Relaxed structures: P63/mmc GaS(0001) on P63mc ZnO(0001)B

3 cells of GaS(0001) on 4 of ZnO(0001)B, with [01-10] along [11-20]; the film is strained by +4.3% and +4.3% in the plane and −2.5% along its normal. The learned potential PET-MAD placed the film on the substrate, for up to three pairs of terminations. DFT then relaxed up to 6 Å on each side of the interface, with the rest of the substrate held and the rest of the film rigid, and the same atoms of each slab alone.

The interface (18 Ga, 36 O, 18 S and 36 Zn atoms), relaxed in r2SCAN+rVV10:
108
Lattice="6.4641 0 0 3.232 5.5981 0 0 0 57.6" pbc="T T F"
Zn 3.262 1.895 6.893
Zn 6.437 1.898 6.898
Zn 4.85 4.635 6.898
O 1.617 0.942 7.152
O 4.85 0.963 7.165
O 3.241 3.739 7.165
O 6.46 3.741 7.169
Zn 4.848 0.887 9.1
Zn 3.189 3.76 9.103
Zn 6.507 3.761 9.106
Zn 1.617 0.937 9.237
O 3.239 1.874 9.779
O 6.459 1.873 9.779
O 4.848 4.663 9.78
O 8.081 4.67 9.818
Zn 3.232 1.866 11.754
Zn 6.464 1.866 11.754
Zn 4.848 4.665 11.754
Zn 8.08 4.665 11.754
O 1.616 0.933 12.38
O 4.848 0.933 12.38
O 3.232 3.732 12.38
O 6.464 3.732 12.38
Zn 1.616 0.933 14.355
Zn 4.848 0.933 14.355
Zn 3.232 3.732 14.355
Zn 6.464 3.732 14.355
O 3.232 1.866 14.981
O 6.464 1.866 14.981
O 4.848 4.665 14.981
O 8.08 4.665 14.981
Zn 3.232 1.866 16.956
Zn 6.464 1.866 16.956
Zn 4.848 4.665 16.956
Zn 8.08 4.665 16.956
O 1.616 0.933 17.582
O 4.848 0.933 17.582
O 3.232 3.732 17.582
O 6.464 3.732 17.582
Zn 1.616 0.933 19.557
Zn 4.848 0.933 19.557
Zn 3.232 3.732 19.557
Zn 6.464 3.732 19.557
O 3.232 1.866 20.183
O 6.464 1.866 20.183
O 4.848 4.665 20.183
O 8.08 4.665 20.183
Zn 3.232 1.866 22.158
Zn 6.464 1.866 22.158
Zn 4.848 4.665 22.158
Zn 8.08 4.665 22.158
O 1.616 0.933 22.783
O 4.848 0.933 22.783
O 3.232 3.732 22.783
O 6.464 3.732 22.783
Zn 4.848 0.931 24.724
Zn 1.616 0.888 24.762
Zn 3.27 3.753 24.762
Zn 6.427 3.753 24.762
O 3.227 1.868 25.312
O 6.469 1.868 25.312
O 8.081 4.658 25.312
O 4.849 4.664 25.565
Zn 3.322 1.811 27.253
Zn 6.373 1.812 27.253
Zn 8.082 4.768 27.253
Zn 4.849 4.663 27.63
O 4.848 0.931 27.919
O 1.615 1.047 28.036
O 3.133 3.672 28.036
O 6.566 3.673 28.037
Zn 1.617 2.797 28.978
S 4.86 0.924 31.038
S 4.853 4.657 31.05
S 1.624 2.798 31.287
Ga 0.49 0.837 32.124
Ga 3.889 2.784 32.124
Ga 6.958 4.758 32.124
Ga 0.542 0.919 34.565
Ga 3.79 2.794 34.564
Ga 7.006 4.669 34.565
S 4.857 0.928 35.559
S 1.625 2.794 35.559
S 4.857 4.66 35.559
S 0.55 0.931 38.651
S 3.782 2.797 38.651
S 7.014 4.663 38.651
Ga 4.859 0.931 39.659
Ga 1.627 2.797 39.659
Ga 4.859 4.663 39.659
Ga 4.857 0.929 42.1
Ga 1.625 2.795 42.1
Ga 4.857 4.661 42.1
S 0.549 0.929 43.105
S 3.781 2.795 43.105
S 7.013 4.661 43.105
S 4.858 0.932 46.198
S 1.626 2.798 46.198
S 4.858 4.664 46.198
Ga 0.551 0.931 47.205
Ga 3.783 2.797 47.205
Ga 7.015 4.663 47.205
Ga 0.549 0.929 49.655
Ga 3.781 2.795 49.655
Ga 7.013 4.661 49.655
S 4.859 0.93 50.672
S 1.627 2.796 50.672
S 4.859 4.662 50.672

The strained slab of P63/mmc GaS(0001) alone (18 Ga and 18 S atoms), relaxed in r2SCAN+rVV10:
36
Lattice="6.4641 0 0 3.232 5.5981 0 0 0 33.6" pbc="T T F"
S 4.858 0.927 7.035
S 1.626 2.793 7.035
S 4.858 4.659 7.035
Ga 0.549 0.927 8.036
Ga 3.78 2.792 8.036
Ga 7.013 4.659 8.036
Ga 0.548 0.927 10.48
Ga 3.78 2.793 10.48
Ga 7.012 4.659 10.48
S 4.857 0.928 11.481
S 1.625 2.794 11.481
S 4.857 4.66 11.481
S 0.551 0.931 14.573
S 3.783 2.797 14.573
S 7.015 4.663 14.573
Ga 4.86 0.93 15.581
Ga 1.628 2.796 15.581
Ga 4.86 4.662 15.581
Ga 4.857 0.928 18.021
Ga 1.625 2.794 18.021
Ga 4.857 4.66 18.021
S 0.55 0.928 19.027
S 3.782 2.794 19.027
S 7.014 4.66 19.027
S 4.859 0.931 22.12
S 1.627 2.797 22.12
S 4.859 4.663 22.12
Ga 0.552 0.931 23.127
Ga 3.784 2.797 23.127
Ga 7.016 4.663 23.127
Ga 0.55 0.928 25.577
Ga 3.782 2.795 25.577
Ga 7.014 4.66 25.577
S 4.86 0.93 26.594
S 1.628 2.796 26.594
S 4.86 4.662 26.594

The interface (18 Ga, 36 O, 18 S and 36 Zn atoms), relaxed in r2SCAN+rVV10:
108
Lattice="6.4641 0 0 3.232 5.5981 0 0 0 60.48" pbc="T T F"
O 6.467 0.006 7.939
Zn 1.461 0.849 8.966
Zn 5.008 0.848 8.964
Zn 3.236 3.92 8.963
O 3.234 1.876 9.398
Zn 6.466 3.741 9.602
O 6.464 1.903 9.858
O 4.874 4.66 9.863
O 8.056 4.659 9.861
Zn 3.234 1.869 11.477
Zn 6.466 1.839 11.807
Zn 4.822 4.685 11.812
Zn 8.108 4.684 11.81
O 1.668 0.968 12.343
O 4.8 0.967 12.342
O 3.234 3.676 12.343
O 6.465 3.735 12.379
Zn 1.616 0.933 14.323
Zn 4.848 0.933 14.323
Zn 3.232 3.732 14.323
Zn 6.464 3.732 14.323
O 3.232 1.866 14.948
O 6.464 1.866 14.948
O 4.848 4.665 14.948
O 8.08 4.665 14.948
Zn 3.232 1.866 16.924
Zn 6.464 1.866 16.924
Zn 4.848 4.665 16.924
Zn 8.08 4.665 16.924
O 1.616 0.933 17.549
O 4.848 0.933 17.549
O 3.232 3.732 17.549
O 6.464 3.732 17.549
Zn 1.616 0.933 19.524
Zn 4.848 0.933 19.524
Zn 3.232 3.732 19.524
Zn 6.464 3.732 19.524
O 3.232 1.866 20.15
O 6.464 1.866 20.15
O 4.848 4.665 20.15
O 8.08 4.665 20.15
Zn 3.232 1.866 22.125
Zn 6.464 1.866 22.125
Zn 4.848 4.665 22.125
Zn 8.08 4.665 22.125
O 1.616 0.933 22.751
O 4.848 0.933 22.751
O 3.232 3.732 22.751
O 6.464 3.732 22.751
Zn 1.616 0.933 24.726
Zn 4.848 0.933 24.726
Zn 3.232 3.732 24.726
Zn 6.464 3.732 24.726
O 3.232 1.866 25.352
O 6.464 1.866 25.352
O 4.848 4.665 25.352
O 8.08 4.665 25.352
Zn 3.217 1.853 27.318
Zn 6.481 1.854 27.317
Zn 4.847 4.68 27.317
Zn 8.079 4.66 27.311
O 1.617 0.93 27.912
O 4.85 0.914 27.961
O 3.219 3.737 27.964
O 6.476 3.738 27.961
Zn 1.615 0.929 29.947
Zn 4.851 1.182 29.9
Zn 3.452 3.597 29.902
Zn 6.24 3.603 29.899
O 3.206 1.841 30.459
O 6.494 1.848 30.456
O 4.844 4.695 30.461
S 8.077 4.675 32.884
S 1.613 0.94 33.039
S 4.847 2.807 33.029
Ga 3.773 0.935 33.972
Ga 7.004 2.814 33.972
Ga 3.758 4.671 33.972
Ga 3.781 0.931 36.421
Ga 7.012 2.821 36.42
Ga 3.759 4.673 36.421
S 1.617 0.943 37.428
S 4.849 2.809 37.428
S 8.081 4.675 37.428
S 3.774 0.947 40.52
S 7.006 2.813 40.52
S 3.774 4.679 40.52
Ga 1.619 0.946 41.529
Ga 4.851 2.812 41.529
Ga 8.083 4.678 41.529
Ga 1.617 0.944 43.969
Ga 4.849 2.81 43.969
Ga 8.081 4.676 43.969
S 3.773 0.944 44.974
S 7.005 2.81 44.974
S 3.773 4.676 44.974
S 1.618 0.947 48.067
S 4.85 2.813 48.067
S 8.083 4.679 48.067
Ga 3.775 0.947 49.075
Ga 7.007 2.813 49.075
Ga 3.775 4.679 49.075
Ga 3.773 0.944 51.524
Ga 7.005 2.81 51.524
Ga 3.773 4.676 51.524
S 1.619 0.946 52.541
S 4.851 2.812 52.541
S 8.083 4.678 52.541
